Relaxed surfaces of KNaIr4Zn2Ge4 (Pmma)

Miller indices refer to the conventional cell with roughly a = 5.8 Å, b = 5.8 Å, c = 14.2 Å. A slab's termination, or an adsorbate's site, needn't be the most stable one. Unless it was free, the lattice is the bulk crystal's, which may come from another functional.

A (001) slab (8 Ge, 8 Ir, 2 K, 2 Na and 4 Zn atoms), relaxed in r2SCAN+rVV10:
24
Lattice="5.814 0 0 0 5.8136 0 0 0 26.7539" pbc="T T F"
K 0 1.453 7.611
Na 2.907 4.36 8.304
Ge 2.907 1.453 9.2
Ge 0 4.36 9.2
Ir 1.451 0.002 10.619
Ir 4.363 0.002 10.619
Ir 1.451 2.904 10.619
Ir 4.363 2.904 10.619
Ge 0 1.453 12.014
Ge 2.907 4.36 12.012
Zn 2.907 1.453 12.315
Zn 0 4.36 12.312
Zn 0 1.453 14.442
Zn 2.907 4.36 14.439
Ge 2.907 1.453 14.742
Ge 0 4.36 14.74
Ir 1.451 2.909 16.135
Ir 4.363 2.909 16.135
Ir 1.451 5.811 16.135
Ir 4.363 5.811 16.135
Ge 0 1.453 17.554
Ge 2.907 4.36 17.554
Na 2.907 1.453 18.449
K 0 4.36 19.143
